Relaxed structures: Pm-3m YZn(110) on F-43m HoNiSb(110)

3 cells of YZn(110) on 2 of HoNiSb(110), with [1-11] along [001]; the film is strained by +1.9% and +1.9% in the plane and −1.3% along its normal. The learned potential PET-MAD placed the film on the substrate, for up to three pairs of terminations. DFT then relaxed up to 6 Å on each side of the interface, with the rest of the substrate held and the rest of the film rigid, and the same atoms of each slab alone.

The interface (20 Ho, 20 Ni, 20 Sb, 15 Y and 15 Zn atoms), relaxed in r2SCAN+rVV10:
90
Lattice="0 6.2729 0 -8.8712 0 0 0 0 46.08" pbc="T T F"
Sb -6.654 0.062 6.819
Sb -2.218 0.062 6.819
Ho -6.656 3.187 6.876
Ho -2.221 3.187 6.876
Ni -4.439 1.501 7.071
Ni -0.004 1.501 7.071
Sb -4.438 3.149 9.115
Sb -0.002 3.149 9.115
Ni -6.654 4.68 9.134
Ni -2.218 4.68 9.134
Ho -4.435 6.272 9.139
Ho 0 6.272 9.139
Sb -6.653 0 11.374
Sb -2.218 0 11.374
Ni -4.436 1.568 11.374
Ni 0 1.568 11.374
Ho -6.653 3.136 11.374
Ho -2.218 3.136 11.374
Ho -4.436 0 13.592
Ho 0 0 13.592
Sb -4.436 3.136 13.592
Sb 0 3.136 13.592
Ni -6.653 4.705 13.592
Ni -2.218 4.705 13.592
Sb -6.653 0 15.81
Sb -2.218 0 15.81
Ni -4.436 1.568 15.81
Ni 0 1.568 15.81
Ho -6.653 3.136 15.81
Ho -2.218 3.136 15.81
Ho -4.436 0 18.028
Ho 0 0 18.028
Sb -4.436 3.136 18.028
Sb 0 3.136 18.028
Ni -6.653 4.705 18.028
Ni -2.218 4.705 18.028
Sb -6.653 0 20.245
Sb -2.218 0 20.245
Ni -4.436 1.568 20.245
Ni 0 1.568 20.245
Ho -6.653 3.136 20.245
Ho -2.218 3.136 20.245
Sb -8.865 3.137 22.461
Sb -4.437 3.123 22.468
Ni -6.654 4.697 22.469
Ni -2.216 4.697 22.471
Ho -4.426 6.258 22.456
Ho -0.012 6.269 22.465
Ni -4.437 1.531 24.654
Ni -8.868 1.564 24.65
Ho -6.653 3.133 24.707
Ho -2.205 3.147 24.684
Sb -6.648 6.263 24.651
Sb -2.239 6.266 24.715
Ho -8.816 0.074 26.834
Sb -4.349 3.051 26.849
Sb -0.025 3.169 26.931
Ho -4.539 6.166 26.913
Ni -6.715 4.676 27.016
Ni -2.182 4.777 27.046
Zn -6.52 6.178 29.205
Y -2.785 1.437 29.271
Y -6.144 3.14 29.294
Zn -3.21 4.622 29.308
Zn -8.762 1.72 29.352
Y -0.322 4.867 29.564
Y -4.664 5.449 31.715
Zn -1.757 0.037 31.838
Y -7.663 1.114 31.867
Zn -4.668 2.292 31.861
Zn -7.459 4.28 31.87
Y -1.776 3.221 31.969
Zn -6.142 0.061 34.316
Y -3.185 1.107 34.316
Zn -0.228 2.152 34.316
Y -6.142 3.197 34.316
Zn -3.185 4.243 34.316
Y -0.228 5.289 34.316
Zn -1.704 0.062 36.815
Y -7.619 1.104 36.775
Zn -4.662 2.153 36.815
Y -1.705 3.195 36.775
Zn -7.619 4.244 36.815
Y -4.662 5.286 36.775
Zn -6.143 0.06 39.192
Y -3.186 1.108 39.214
Zn -0.229 2.151 39.192
Y -6.143 3.199 39.214
Zn -3.186 4.242 39.192
Y -0.229 5.29 39.214

The strained slab of Pm-3m YZn(110) alone (15 Y and 15 Zn atoms), relaxed in r2SCAN+rVV10:
30
Lattice="0 6.2729 0 -8.8712 0 0 0 0 23.04" pbc="T T F"
Zn -6.126 0.026 6.646
Y -3.169 1.072 6.621
Zn -0.212 2.117 6.646
Y -6.127 3.163 6.621
Zn -3.169 4.208 6.646
Y -0.212 5.254 6.621
Zn -1.689 0.027 9.021
Zn -4.646 2.118 9.021
Zn -7.603 4.209 9.021
Y -7.606 1.069 9.063
Y -1.692 3.16 9.063
Y -4.649 5.251 9.063
Zn -6.128 0.024 11.52
Y -3.171 1.07 11.52
Zn -0.214 2.115 11.52
Y -6.128 3.161 11.52
Zn -3.171 4.206 11.52
Y -0.214 5.252 11.52
Zn -1.69 0.025 14.019
Y -7.605 1.068 13.979
Zn -4.647 2.116 14.019
Y -1.691 3.158 13.979
Zn -7.604 4.207 14.019
Y -4.648 5.249 13.979
Zn -6.129 0.023 16.397
Y -3.172 1.071 16.419
Zn -0.215 2.114 16.397
Y -6.129 3.162 16.419
Zn -3.172 4.205 16.397
Y -0.215 5.253 16.419
